Relaxed surfaces of AgAsSe2 (P-1)

Miller indices refer to the conventional cell with roughly a = 8.8 Å, b = 8.9 Å, c = 8.8 Å, alpha = 107.9°, beta = 66.5°, gamma = 106.7°. A slab's termination, or an adsorbate's site, needn't be the most stable one. Unless it was free, the lattice is the bulk crystal's, which may come from another functional.

A (001) slab (12 Ag, 12 As and 24 Se atoms), relaxed in r2SCAN+rVV10:
48
Lattice="8.8292 0 0 2.544 8.5193 0 0 0 28.9184" pbc="T T F"
As 1.572 0.411 7.194
Se 1.639 2.773 7.371
Se 8.068 0.145 7.761
As 10.577 6.263 7.814
Ag 8.097 3.345 8.268
Se 8.302 6.135 8.51
Ag 5.129 0.142 8.931
Se 5.725 2.698 9.283
Se 2.488 0.041 9.432
As 5.016 6.102 9.515
Ag 2.882 3.144 9.691
Se 2.66 5.848 10.053
Se 8.793 2.772 11.042
Ag 8.521 5.476 11.15
Se 6.438 0.028 11.631
As 6.444 2.506 11.562
Se 5.788 5.876 11.771
Ag 6.381 8.417 12.197
Se 3.17 2.461 12.281
Se 3.472 8.386 12.99
Ag 3.568 5.103 13.08
As 0.987 2.261 13.24
Se 9.837 5.769 13.546
As 10.024 8.122 13.817
As 5.056 2.163 15.101
Se 5.243 4.515 15.373
As 5.264 8.023 15.678
Ag 2.683 5.182 15.839
Se 2.779 1.898 15.928
Se 3.081 7.823 16.637
Ag 8.699 1.867 16.722
Se 9.292 4.409 17.148
Se 6.098 1.737 17.288
As 8.636 7.779 17.356
Ag 6.56 4.808 17.768
Se 6.288 7.513 17.876
Se 3.591 4.436 18.866
Ag 3.369 7.14 19.227
As 10.065 4.182 19.404
Se 1.219 1.724 19.486
Se 9.355 7.586 19.635
Ag 7.407 1.624 19.987
Se 6.779 4.149 20.408
Ag 6.983 6.94 20.65
As 4.503 4.021 21.104
Se 4.468 1.62 21.157
Se 4.612 7.511 21.548
As 2.135 1.354 21.725

A (010) slab (12 Ag, 12 As and 24 Se atoms), relaxed in r2SCAN+rVV10:
48
Lattice="8.8292 0 0 3.7072 8.0707 0 0 0 30.4943" pbc="T T F"
Se 5.23 5.709 7.679
Ag 11.68 6.604 7.753
Se 9.309 7.475 8.13
Se 8.56 1.367 8.202
Ag 6.263 8.017 8.202
As 6.252 1.609 8.842
Se 3.016 2.368 8.882
As 9.66 3.214 9.383
As 5.141 4.878 9.918
Se 2.897 5.646 10.494
Ag 8.847 6.428 10.538
Se 6.232 6.854 10.899
Se 6.315 1.115 11.268
Ag 3.673 1.583 11.349
Se 9.662 2.317 11.615
As 7.439 3.118 12.159
As 2.844 4.939 12.796
Se 9.451 5.766 13.059
As 6.177 6.487 13.343
Se 3.832 6.998 13.702
Se 3.215 0.637 13.851
Ag 5.959 0.093 14.227
Se 7.314 2.394 14.42
Ag 1.027 1.725 14.961
Ag 8.965 4.483 15.533
Se 2.679 3.813 16.074
Ag 4.033 6.114 16.267
Se 6.777 5.57 16.643
Se 9.867 7.28 16.792
As 7.522 7.791 17.152
Se 0.542 0.441 17.435
As 7.148 1.269 17.699
As 2.553 3.089 18.335
Se 9.16 3.89 18.88
Ag 6.319 4.624 19.146
Se 3.677 5.092 19.226
Se 7.468 7.424 19.596
Se 7.096 0.561 20
Ag 4.853 7.85 19.957
As 4.852 1.33 20.576
As 9.161 2.994 21.111
Se 6.976 3.839 21.612
As 3.74 4.598 21.652
Se 10.262 4.84 22.292
Ag 7.436 6.261 22.292
Se 4.391 6.803 22.364
Ag 10.849 7.674 22.741
Se 4.762 0.498 22.816

A (100) slab (12 Ag, 12 As and 24 Se atoms), relaxed in r2SCAN+rVV10:
48
Lattice="8.8814 0 0 -2.7552 8.4534 0 0 0 28.716" pbc="T T F"
Se 4.329 6.224 7.094
As 6.615 6.908 7.059
Se 0.127 0.816 7.524
Ag 6.168 0.049 7.763
As 2.386 1.562 7.998
Se 1.681 3.772 8.581
Se 5.651 2.358 8.765
Ag -0.91 3.638 8.763
Se -1.833 6.108 9.326
Ag 4.203 4.866 9.418
As 0.452 6.96 9.666
Se 2.568 0.74 10.286
Se 3.583 7.751 10.505
As 5.656 1.562 11.033
Ag 1.984 3.813 11.241
Se 7.952 2.415 11.419
Se 0.548 6.144 11.912
Se 4.546 4.706 12.095
Ag 7.187 4.804 12.443
As 3.841 6.889 12.759
Se 6.136 7.702 13.024
Ag 0.233 8.436 13.199
Se 1.862 2.35 13.528
As -0.419 1.605 13.653
As 1.349 5.393 15.063
Se -0.932 4.647 15.188
Ag -2.058 7.014 15.517
Se 0.92 7.749 15.692
As 5.971 0.109 15.957
Ag 2.625 2.194 16.273
Se 5.266 2.292 16.621
Se 0.382 0.854 16.804
Se 1.859 4.582 17.297
Ag 7.828 3.185 17.475
As 4.156 5.436 17.683
Se 3.474 7.7 18.211
Se -1.638 6.258 18.43
As 0.478 0.038 19.05
Ag 5.609 2.132 19.298
Se 2.763 0.889 19.39
Ag 1.84 3.36 19.953
Se 4.161 4.64 19.951
Se -0.751 3.225 20.135
As -1.456 5.435 20.718
Ag 3.643 6.948 20.953
Se 0.804 6.182 21.192
Se 5.483 0.773 21.622
As 3.197 0.089 21.657

A (01-1) slab (12 Ag, 12 As and 24 Se atoms), relaxed in r2SCAN+rVV10:
48
Lattice="8.8292 0 0 -1.1631 10.3749 0 0 0 27.7255" pbc="T T F"
As 1.779 6.025 7.099
Se -0.483 5.381 7.448
As 5.011 4.72 8.107
Se 2.703 4.097 8.24
As 4.081 8.339 8.726
Ag -0.242 3.241 8.917
Se 1.771 7.68 8.869
Se 5.804 2.849 9.382
Ag 7.735 6.736 9.597
Se 5.053 6.423 9.904
Ag 3.607 1.517 9.953
Se 1.024 1.432 10.406
Se 4.107 9.703 10.683
Se 0.1 4.705 11.441
Ag 6.316 4.189 11.615
Ag 1.595 9.596 11.562
Se -0.636 8.162 11.816
Se 3.437 3.612 12.128
As 1.174 2.715 12.417
Ag 5.417 8.149 12.444
Se 2.462 6.983 13.046
As 0.123 6.393 13.247
As 5.341 1.277 13.621
Se 5.668 5.771 13.661
Se 3.127 0.492 14.065
As 3.454 4.986 14.104
As 7.509 10.245 14.478
Se 5.17 9.655 14.679
As 7.621 3.548 15.309
Ag 2.215 8.49 15.281
Se 5.358 2.652 15.598
Se -0.561 8.477 15.909
Ag 2.479 2.074 16.11
Ag 6.037 7.042 16.163
Se -0.134 1.559 16.285
Se 3.525 6.935 17.042
Se 7.771 4.832 17.319
Ag 5.188 4.746 17.773
Se 2.579 10.216 17.821
Ag -0.103 9.902 18.129
Se 2.991 3.414 18.344
Ag 0.208 3.023 18.808
Se 5.861 8.959 18.857
As 3.551 8.299 19
Se 6.092 2.166 19.485
As 3.785 1.543 19.619
Se 0.449 0.882 20.278
As 7.016 0.238 20.626

A (101) slab (12 Ag, 12 As and 24 Se atoms), relaxed in r2SCAN+rVV10:
48
Lattice="8.8911 0 0 0.2259 9.5562 0 0 0 29.2602" pbc="T T F"
Se 7.584 8.424 7.341
Ag 1.02 9.276 7.944
Se 3.214 0.5 8.246
Ag 6.391 0.891 8.666
Se 0.264 2.422 8.862
As 7.571 6.766 9.062
As 2.6 2.408 9.549
Se 1.04 6.949 9.703
Se 5.827 3.054 9.943
Ag 3.914 8.339 10.233
As 8.008 3.769 10.536
Se 6.595 8.358 10.626
Se 2.504 1.051 11.572
As 1.116 6.1 11.985
Ag 5.129 1.681 12.09
Se 3.398 6.7 12.282
Se 8.19 2.295 12.475
As 6.767 7.359 12.874
As 1.638 2.664 13.168
Se 9.058 8.005 13.186
Se 5.908 9.356 13.898
Se 4.729 3.634 14.228
Ag 7.333 4.153 14.224
Ag 3.244 8.567 14.21
Ag 7.923 0.639 15.036
Se 1.636 1.158 15.032
Ag 3.346 5.781 15.051
Se 0.683 4.992 15.362
As 4.727 2.128 16.092
Se 6.424 6.344 16.074
As 8.715 6.989 16.386
Se 7.066 2.497 16.786
Se 3.193 7.648 16.978
Ag 1.236 3.111 17.17
As 5.474 8.248 17.275
Se 3.861 3.741 17.688
Se 8.886 5.991 18.634
As 7.248 1.023 18.724
Ag 2.677 6.01 19.027
Se 0.538 1.738 19.317
Se 5.551 7.399 19.557
As 3.764 2.384 19.711
As 7.91 7.582 20.198
Se 6.101 2.37 20.398
Ag 8.865 3.901 20.594
Se 3.151 4.292 21.014
Ag 5.571 5.072 21.316
Se 7.898 5.924 21.919

A (10-1) slab (18 Ag, 18 As and 36 Se atoms), relaxed in r2SCAN+rVV10:
72
Lattice="8.8911 0 0 -3.6125 13.944 0 0 0 28.4505" pbc="T T F"
Se 3.423 3.064 7
Se -0.792 13.637 7.608
Se -1.551 10.264 7.752
Se 0.035 2.168 8.278
As 3.514 5.807 8.315
Ag 5.162 9.358 8.442
Ag 5.444 2.627 8.519
As 2.435 1.866 8.757
Se 5.841 5.529 8.816
Se 4.676 12.573 8.877
As 1.165 8.903 9.141
As -1.795 12.096 9.202
Ag 1.157 13.043 9.26
Se 3.441 8.041 9.62
As 0.348 5.259 9.772
As 8.429 0.728 10.127
Ag 6.535 7.649 10.235
Se 2.624 4.728 10.285
Se 6.087 1.041 10.427
Se 1.305 10.796 10.622
Ag 3.946 10.865 10.808
Se 0.212 7.477 10.874
Ag 5.798 3.99 10.98
Se -0.433 4.109 11.707
Se 6.085 9.778 11.882
Ag 1.794 3.012 12.606
Se 5.374 6.512 12.768
Ag -0.181 10.004 12.786
Se 4.39 3.123 13.061
As -2.697 12.991 13.188
Se 2.908 9.147 13.365
Ag -0.983 5.975 13.551
Se -0.374 12.688 13.64
As 5.234 8.738 13.862
As 7.433 1.881 13.973
Se 2.084 5.734 14.106
Se 0.894 1.209 14.345
As 4.436 5.062 14.477
As 3.022 12.149 14.589
Se -0.261 8.199 14.81
Ag 3.961 0.968 14.9
Se 5.348 11.741 15.085
As 2.063 7.896 15.262
Se 7.48 3.82 15.39
Se 6.495 0.432 15.682
Ag -0.454 10.883 15.664
Ag 1.184 3.931 15.844
Se 2.172 11.109 16.568
Se 3.411 2.835 16.744
Ag 6.071 2.953 17.47
Ag 4.311 10.022 17.642
Se -0.846 13.411 17.576
Se -1.939 10.091 17.829
Se 5.782 5.903 18.024
Se 0.354 2.215 18.166
Ag 1.721 13.238 18.216
As 3.44 6.215 18.323
As 2.63 1.684 18.679
Se 4.816 12.847 18.831
Ag -1.791 7.844 19.19
As 1.161 8.791 19.249
As -1.8 11.984 19.31
Se 6.029 1.414 19.635
Se 3.581 8.315 19.574
As 0.543 5.078 19.693
Ag 6.425 4.317 19.931
Ag 3.094 11.529 20.009
As 8.355 1.137 20.136
Se 2.943 4.775 20.173
Se 0.916 10.623 20.698
Se 0.158 7.25 20.843
Se -0.445 3.879 21.45

A (1-11) slab (12 Ag, 12 As and 24 Se atoms), relaxed in r2SCAN+rVV10 with the first 18 atoms held:
48
Lattice="9.5589 0 0 4.6177 9.3631 0 0 0 29.6539" pbc="T T F"
Se 2.58 3.866 12.939
Se 13.172 7.368 12.867
Se 6.353 4.983 12.998
Se 1.919 0.422 13.076
Se 5.77 1.377 13.126
Se 9.443 6.866 13.819
As 6.938 3.126 14.413
Ag 11.289 8.641 14.588
Ag 10.349 4.568 14.785
Ag 4.135 5.722 14.869
Ag 3.194 1.649 15.065
As 7.546 7.165 15.241
Se 5.04 3.424 15.835
Se 8.713 8.913 16.528
Se 7.947 0.505 16.578
Se 8.131 5.307 16.656
Se 11.904 6.424 16.715
Se 10.87 2.922 16.787
Se 3.507 3.143 6.911
Ag 4.842 1.77 8.533
As 1.985 3.858 8.487
Ag 12.025 7.515 9.288
Se 2.177 1.852 9.841
Se 3.62 5.333 9.754
Se 7.104 3.077 9.94
Se 7.53 6.619 9.901
Se 10.417 9.263 9.991
As 7.415 1.127 11.309
As 8.142 4.814 11.308
Ag 5.68 7.51 11.393
As 11.711 5.885 11.639
Ag 8.447 8.446 11.711
As 10.571 2.273 11.909
As 13.471 8.017 17.745
Ag 6.037 1.845 17.943
As 2.773 4.405 18.015
Ag 8.804 2.78 18.261
As 6.342 5.476 18.346
As 7.068 9.164 18.345
Se 4.066 1.027 19.663
Se 7.38 7.213 19.714
Se 6.954 3.671 19.753
Se 12.307 8.439 19.813
Se 10.864 4.957 19.9
Ag 2.458 2.776 20.366
Ag 9.641 8.521 21.121
As 12.498 6.433 21.167
Se 10.977 7.147 22.743

A (1-11) slab (18 Ag, 18 As and 36 Se atoms), relaxed in r2SCAN+rVV10 with the first 16 atoms held:
72
Lattice="9.5589 0 0 4.6177 9.3631 0 0 0 36.2725" pbc="T T F"
Se 8.713 8.913 16.528
Se 7.947 0.505 16.578
Se 8.131 5.307 16.656
Se 11.904 6.424 16.715
Se 10.87 2.922 16.787
Ag 5.96 1.747 17.881
As 2.731 4.382 18.06
As 13.054 8.096 18.093
As 6.257 5.625 18.179
As 7.022 9.339 18.213
Ag 8.734 2.611 18.392
Se 3.823 1.435 19.486
Se 7.407 7.296 19.558
Se 11.181 8.413 19.617
Se 6.747 3.852 19.695
Se 10.598 4.807 19.745
Se 3.194 2.919 6.947
Ag 4.616 1.592 8.518
As 11.303 3.666 8.577
Ag 11.784 7.353 9.327
Se 3.421 5.18 9.738
Se 6.994 3.069 9.825
Se 7.394 6.642 9.867
Se 1.966 1.683 9.97
Se 10.276 9.194 10.015
As 7.382 1.103 11.154
As 8.045 4.796 11.204
Ag 5.501 7.443 11.362
As 11.571 5.702 11.672
Ag 8.234 8.442 11.758
As 10.42 2.171 12.057
Se 12.99 7.276 12.828
Se 6.31 4.977 12.941
Se 5.819 1.403 13.013
Se 2.53 3.704 13.005
Se 1.71 0.308 13.256
Se 9.4 6.925 13.806
As 6.959 3.12 14.331
Ag 11.234 8.713 14.592
Ag 10.342 4.641 14.814
Ag 4.093 5.668 14.843
Ag 3.202 1.608 15.04
As 7.526 7.17 15.263
Se 5.065 3.385 15.775
Se 9.629 0.972 20.497
As 11.785 6.551 21.009
Ag 1.932 2.749 21.233
Ag 5.66 8.052 21.43
Ag 8.969 9.079 21.459
Ag 8.077 5.007 21.681
As 7.735 1.238 21.941
Se 9.911 6.795 22.466
Se 3.424 4.05 23.016
Se 2.605 0.654 23.267
Se 8.874 2.954 23.259
Se 13.001 8.743 23.331
Se 6.321 6.445 23.445
As 4.273 2.186 24.215
Ag 11.077 5.279 24.514
As 7.74 8.018 24.6
Ag 4.251 6.278 24.91
As 7.312 3.254 25.118
As 11.266 8.925 25.068
Se 3.169 2.674 26.303
Se 9.035 4.526 26.258
Se 7.699 1.288 26.447
Se 11.917 7.078 26.405
Se 6.331 8.541 26.535
Ag 7.527 6.367 26.945
As 3.39 0.691 27.696
Ag 10.078 2.765 27.755
Se 1.94 1.438 29.325

A (03-1) slab (24 Ag, 24 As and 48 Se atoms), relaxed in r2SCAN+rVV10 with the first 48 atoms held:
96
Lattice="8.8292 0 0 0.2518 23.8448 0 0 0 28.9457" pbc="T T F"
Se 0.395 12.199 12.571
Se 4.474 10.269 12.743
As 8.587 6.385 12.829
As 5.235 7.994 12.832
Ag 7.468 14.478 12.827
Se 4.984 2.289 12.928
Se 1.648 3.621 12.892
Se 1.957 7.319 12.898
Ag 3.66 16.19 12.913
Ag 7.599 2.799 12.979
As 3.917 4.497 13.013
Se 7.569 8.621 13.022
Se 6.6 17.527 13.11
As 1.422 21.651 13.119
Se 0.104 0.014 13.204
Ag 1.68 9.959 13.219
Se 3.382 18.829 13.234
Se 3.692 22.527 13.24
Ag 6.57 23.349 13.153
Ag 6.701 11.67 13.305
As 8.935 18.155 13.3
As 5.582 19.764 13.303
Se 0.866 15.879 13.389
Se 4.945 13.949 13.561
Se 4.102 4.635 15.385
As 0.112 0.429 15.645
Se 8.181 2.705 15.556
Ag 2.346 6.914 15.641
As 3.717 22.665 15.643
Ag 7.367 8.625 15.727
Se 8.943 18.57 15.742
Se 5.607 19.901 15.705
Se 5.916 23.599 15.711
Se 2.447 1.057 15.836
Ag 2.728 19.08 15.793
As 7.876 20.777 15.827
Se 1.478 9.963 15.924
As 5.13 14.087 15.933
Ag 5.387 2.394 16.032
Se 7.09 11.265 16.048
Ag 1.448 15.784 15.967
Se 4.063 16.295 16.018
Ag 1.579 4.106 16.118
As 3.812 10.59 16.114
As 0.46 12.199 16.117
Se 7.399 14.963 16.054
Se 4.573 8.315 16.203
Se 8.652 6.385 16.375
Se 7.821 9.145 7.323
Ag 8.553 6.301 7.524
Ag 5.008 7.946 7.549
As 1.343 9.586 7.648
Se 4.599 10.517 7.562
As 6.827 11.354 7.589
Se 6.131 5.565 7.739
Se 2.07 7.294 7.675
Se 6.891 11.616 9.988
Se 2.7 1.408 10.071
As 6.268 5.426 10.122
Se 1.325 9.911 10.086
Ag 4.026 10.395 10.122
As 0.394 12.172 10.198
Ag 2.576 7.111 10.296
Ag 8.699 0.07 10.364
Se 8.258 2.632 10.374
Se 8.535 6.306 10.424
Se 5.198 7.629 10.412
Ag 3.64 22.435 10.39
As 5.018 1.913 10.482
As 1.625 3.575 10.478
Se 5.994 23.461 10.528
Se 1.256 21.585 10.714
Se 8.042 20.844 18.231
Se 3.305 18.967 18.418
Se 3.849 10.955 18.534
Se 0.512 12.278 18.522
As 7.422 15.009 18.468
As 4.029 16.671 18.463
Ag 6.471 11.473 18.649
Se 0.789 15.952 18.572
Ag 0.348 18.513 18.582
Ag 5.659 19.994 18.555
As 8.653 6.412 18.748
Ag 5.021 8.189 18.823
As 2.779 13.158 18.824
Se 7.722 8.673 18.86
Se 6.347 17.176 18.875
Se 2.156 6.968 18.957
Se 2.916 13.019 21.207
As 7.704 8.998 21.297
Se 6.977 11.29 21.27
As 2.22 7.23 21.357
Se 4.448 8.067 21.384
Ag 4.039 10.638 21.396
Ag 0.494 12.283 21.422
Se 1.226 9.439 21.623

A (10-1) slab (18 Ag, 18 As and 36 Se atoms), relaxed in r2SCAN+rVV10:
72
Lattice="8.8911 0 0 -3.6125 13.944 0 0 0 30.7956" pbc="T T F"
As 3.51 6.088 7.029
Se 5.804 5.712 7.541
As 1.112 8.885 7.899
Se 3.454 8.282 8.061
As 0.317 5.281 8.464
Se 2.619 4.735 8.831
Ag 6.452 7.686 9.105
Se 1.194 10.833 9.278
Se 0.22 7.422 9.65
Ag 5.689 4.297 9.717
Ag 3.65 10.59 9.893
Se -0.476 3.979 10.299
Se 6.004 9.853 10.61
Ag 1.792 3.1 11.33
Ag -0.078 9.981 11.477
Se 5.36 6.568 11.589
Se 4.41 3.168 11.755
As -2.617 13.082 11.943
Ag -1.002 5.806 12.23
Se 2.866 9.12 12.198
Se -0.311 12.719 12.411
As 5.229 8.822 12.644
As 7.466 1.908 12.827
Se 2.054 5.685 12.871
Se 0.953 1.285 13.126
As 4.422 5.053 13.239
As 3.065 12.246 13.355
Se -0.337 8.159 13.455
Ag 4.024 1.007 13.668
Se 5.391 11.806 13.816
As 1.948 7.836 14.047
Se 7.489 3.836 14.248
Ag -0.39 10.86 14.343
Se 6.535 0.457 14.537
Ag 1.2 3.915 14.688
Se 2.265 11.062 15.272
Se 3.465 2.843 15.524
Ag 4.531 9.99 16.108
Se -0.805 13.448 16.259
Ag 6.12 3.045 16.453
Se -1.759 10.069 16.548
As 3.782 6.069 16.749
Se 0.339 2.1 16.98
Ag 1.706 12.898 17.128
Se 6.067 5.746 17.34
As 2.666 1.659 17.441
As 1.309 8.852 17.556
Se 4.778 12.621 17.669
Se 3.677 8.221 17.924
As -1.736 11.998 17.969
As 0.501 5.084 18.152
Se 6.042 1.187 18.385
Se 2.865 4.785 18.597
Ag 6.732 8.1 18.565
As 8.347 0.824 18.853
Se 1.32 10.738 19.04
Se 0.37 7.337 19.207
Ag 5.808 3.924 19.319
Ag 3.939 10.805 19.466
Se -0.273 4.052 20.185
Se 6.206 9.927 20.497
Ag 2.08 3.316 20.902
Se 5.51 6.483 21.146
Ag 0.041 9.608 21.079
Se 4.537 3.072 21.518
Ag -0.722 6.22 21.69
Se 3.111 9.17 21.965
As 5.413 8.624 22.332
Se 2.276 5.623 22.734
As 4.618 5.021 22.896
Se -0.074 8.193 23.254
As 2.22 7.818 23.767

A (1-10) slab (12 Ag, 12 As and 24 Se atoms), relaxed in r2SCAN+rVV10:
48
Lattice="8.8814 0 0 0.9302 10.546 0 0 0 28.7426" pbc="T T F"
Se 5.504 6.496 7.342
Se 4.33 3.168 8.282
As 6.57 4.665 8.308
Se 9.136 6 8.321
Ag 2.361 4.656 8.576
Ag 5.554 7.916 9.39
Ag 2.573 9.793 9.797
As 4.199 1.477 9.982
Se 2.685 7.345 10.115
Se 1.828 1.616 10.346
Se 6.316 5.347 10.635
As 9.147 6.7 10.569
Se 1.076 4.665 11.603
Se 5.599 8.843 11.746
As 6.951 3.328 11.809
Se 4.634 2.601 12.132
As 3.3 8.346 12.274
Ag 1.721 1.623 12.994
Ag 6.691 6.909 13.223
Se 3.698 6.258 13.512
Ag 5.455 0.468 13.579
Se 8.096 0.711 13.837
As 1.353 5.564 13.821
Se 6.996 4.403 13.956
Se 4.06 10.408 14.787
Se 2.03 3.554 14.906
As 0.821 9.247 14.922
Ag 4.671 3.797 15.163
Se 7.358 8.553 15.231
Ag 4.365 7.902 15.52
Ag 8.405 2.642 15.748
As 7.756 6.465 16.469
Se 5.491 1.664 16.611
As 3.175 0.937 16.934
Se 5.457 5.968 16.996
Se 1.099 10.146 17.139
Se 4.74 9.464 18.108
As 1.909 8.111 18.174
Se 8.298 2.649 18.396
Se 8.371 7.466 18.628
As 5.927 2.788 18.761
Ag 8.483 5.018 18.945
Ag 5.503 6.895 19.353
Ag 8.695 10.155 20.167
Se 1.92 8.811 20.421
As 4.487 10.146 20.435
Se 5.796 1.097 20.46
Se 5.552 8.315 21.4

A (1-10) slab (18 Ag, 18 As and 36 Se atoms), relaxed in r2SCAN+rVV10:
72
Lattice="8.8814 0 0 0.9302 10.546 0 0 0 35.0671" pbc="T T F"
Se 5.503 6.452 7.295
Se 4.327 3.15 8.291
As 6.569 4.632 8.28
Se 9.146 5.992 8.316
Ag 2.38 4.668 8.571
Ag 5.551 7.885 9.331
Ag 2.539 9.824 9.84
As 4.198 1.483 10.019
Se 2.684 7.368 10.099
Se 1.835 1.633 10.423
Se 6.332 5.34 10.599
As 9.152 6.693 10.564
Se 1.113 4.671 11.602
Se 5.629 8.835 11.679
As 6.966 3.337 11.796
Se 4.654 2.627 12.15
As 3.334 8.364 12.248
Ag 1.745 1.65 13.094
Ag 6.739 6.951 13.168
Ag 5.411 0.396 13.481
Se 3.732 6.283 13.507
Se 8.073 0.5 13.558
As 1.387 5.586 13.817
Se 7.044 4.456 13.912
Se 4.056 10.334 14.755
Se 2.099 3.614 14.947
As 9.685 9.169 14.856
Ag 4.732 3.966 15.182
Ag 8.449 2.481 15.338
Se 7.383 8.442 15.274
Ag 4.392 7.833 15.59
Se 5.537 1.683 16.37
As 7.783 6.395 16.602
As 3.253 0.893 16.874
Se 1.047 10.304 16.998
Se 5.488 5.975 17.153
Se 8.323 3.227 17.914
Se 4.813 9.444 18.069
As 1.677 8.309 18.193
As 6.029 2.807 18.466
Se 8.274 7.519 18.697
Ag 0.538 1.369 19.477
Ag 5.362 6.721 19.729
Se 6.428 0.76 19.793
Ag 9.079 5.236 19.885
Se 2.831 5.588 20.12
As 4.126 0.033 20.211
Se 1.804 9.414 20.312
Se 6.767 4.746 21.155
As 3.543 3.616 21.25
Se 5.738 8.701 21.509
Se 1.198 2.919 21.56
Ag 8.401 8.806 21.586
Ag 7.073 2.251 21.899
Ag 3.185 7.552 21.973
As 1.596 0.838 22.819
Se 9.157 6.575 22.917
As 6.845 5.865 23.271
Se 8.182 0.367 23.388
Se 3.817 4.531 23.465
As 4.659 2.509 24.503
Se 7.479 3.862 24.468
Se 3.095 7.569 24.644
Se 2.245 1.834 24.968
As 0.732 7.719 25.048
Ag 3.321 9.924 25.227
Ag 8.26 1.317 25.736
Ag 2.55 4.534 26.496
Se 4.665 3.21 26.751
As 7.243 4.57 26.787
Se 0.603 6.052 26.776
Se 8.308 2.75 27.772

A (11-1) slab (18 Ag, 18 As and 36 Se atoms), relaxed in r2SCAN+rVV10 with the first 38 atoms held:
72
Lattice="10.4399 0 0 4.2444 13.5615 0 0 0 29.4866" pbc="T T F"
Ag 9.447 5.87 11.642
Se 5.14 10.022 11.686
As 11.117 9.313 12.136
Se 3.217 0.069 12.273
As 13.067 12.284 12.311
Se 4.625 3.981 12.407
Se 6.652 7.038 12.62
Se 9.032 10.509 12.682
Se 6.815 0.004 12.896
Se 8.223 3.916 13.03
As 2.617 5.263 12.992
As 4.568 8.234 13.167
Se 10.544 7.526 13.616
Ag 6.237 11.677 13.66
Se 12.523 10.401 13.757
Se 14.441 13.497 13.834
Ag 4.463 1.764 13.875
As 6.286 5.023 13.919
Ag 8.137 8.088 14.633
Ag 8.531 1.747 14.853
As 10.382 4.812 15.568
Ag 12.206 8.071 15.611
Se 6.472 9.899 15.652
Se 8.389 12.995 15.73
Ag 4.236 11.719 15.826
Se 6.124 2.309 15.87
As 1.66 1.601 16.32
As 3.611 4.571 16.495
Se 8.445 5.918 16.457
Se 9.853 9.83 16.591
Se 11.881 12.887 16.804
Se 10.016 2.797 16.866
Se 12.044 5.853 17.08
Se 13.451 9.765 17.214
As 7.845 11.113 17.176
As 5.552 0.522 17.351
Ag 7.221 3.965 17.844
Se 5.333 13.375 17.8
As 4.279 6.749 7.16
As 5.841 3.519 7.892
As 7.93 6.475 8.016
Se 12.808 7.935 7.99
Se 3.852 4.771 8.465
Se 6 7.854 8.515
Se 5.371 1.682 9.334
Se 7.456 4.535 9.378
Ag 11.704 6.142 9.605
Se 9.29 7.611 9.626
Ag 3.66 9.245 9.737
Ag 3.158 2.39 10.527
Ag 7.549 9.147 10.878
Se 1.298 4.105 11.341
Ag 6.892 2.283 11.388
As 9.401 12.541 11.4
Se 3.18 7.119 11.564
Se 3.049 2.716 17.922
Se 4.931 5.729 18.146
Ag 9.776 7.552 18.098
As 11.512 10.855 18.087
Ag 9.119 0.688 18.608
Ag 3.07 7.445 18.96
Ag 2.568 0.59 19.749
Se 7.378 2.224 19.861
Ag 4.964 3.693 19.882
Se 9.212 5.3 20.109
Se 11.297 8.153 20.152
Se 10.669 1.981 20.971
Se 2.376 5.064 21.021
Se 3.861 1.9 21.496
As 8.738 3.36 21.47
As 10.827 6.316 21.595
As 1.949 3.085 22.327

A (011) slab (18 Ag, 18 As and 36 Se atoms), relaxed in r2SCAN+rVV10 with the first 46 atoms held:
72
Lattice="8.8292 0 0 -2.578 12.9535 0 0 0 33.1077" pbc="T T F"
As -0.146 10.355 12.023
As 0.921 3.393 12.125
Se 6.39 0.683 12.294
Se 5.266 6.48 12.379
Ag 2.742 7.379 12.476
Se 6.348 10.5 12.663
Ag 3.774 0.891 12.763
Se 0.896 1.374 13.433
As 5.081 4.487 13.674
Ag 3.408 10.991 13.922
Se 0.515 7.584 13.972
Ag 6.55 8.152 14.006
Se 0.614 11.559 13.956
As 7.456 1.702 14.255
Se 2.811 4.816 14.495
Ag -0.067 5.298 15.165
Se 3.61 8.643 15.265
Ag -1.613 11.764 15.452
Se 4.693 12.663 15.549
Se 6.147 5.506 15.634
As 2.786 2.796 15.804
As 1.276 8.788 15.905
Se 6.828 9.18 16.458
Se 0.587 3.199 16.649
As 6.139 3.591 17.203
As 4.629 9.583 17.304
Se 1.268 6.873 17.474
Se 0.144 12.669 17.559
Ag 0.198 0.615 17.656
Se 3.804 3.736 17.842
Ag -1.348 7.081 17.942
Se 4.603 7.563 18.613
As -0.042 10.677 18.853
Ag 0.864 4.227 19.102
Se 6.9 4.795 19.136
Se 6.8 0.82 19.151
Ag 4.006 1.388 19.185
As 2.334 7.891 19.434
Se 6.518 11.005 19.674
Ag 3.64 11.488 20.345
Se 1.066 1.879 20.445
Ag 4.672 5 20.632
Se 2.149 5.899 20.728
Se 1.025 11.696 20.813
As 6.493 8.986 20.983
As 7.561 2.024 21.084
Se 1.571 0.273 7.233
Ag 8.028 0.852 7.992
As -0.959 11.177 8.453
Se 5.643 1.38 8.802
Ag 2.74 1.756 9.043
Se 5.502 11.115 9.021
Se -0.173 2.686 10.058
Ag 2.511 12.085 10.081
Se -0.174 12.25 10.501
As 6.349 2.612 10.741
As 5.397 9.378 10.709
Se 3.117 3.025 11.266
Se 3.153 9.862 11.331
Se 4.262 2.517 21.776
Se 4.298 9.354 21.841
As 2.018 3.001 22.398
As 1.066 9.767 22.367
Se 7.588 0.129 22.607
Ag 4.904 0.294 23.027
Se -1.242 9.693 23.049
Se 1.912 1.264 24.087
Ag 4.674 10.623 24.065
Se 1.771 10.999 24.306
As 8.374 1.202 24.655
Ag -0.613 11.527 25.115
Se 5.844 12.106 25.875
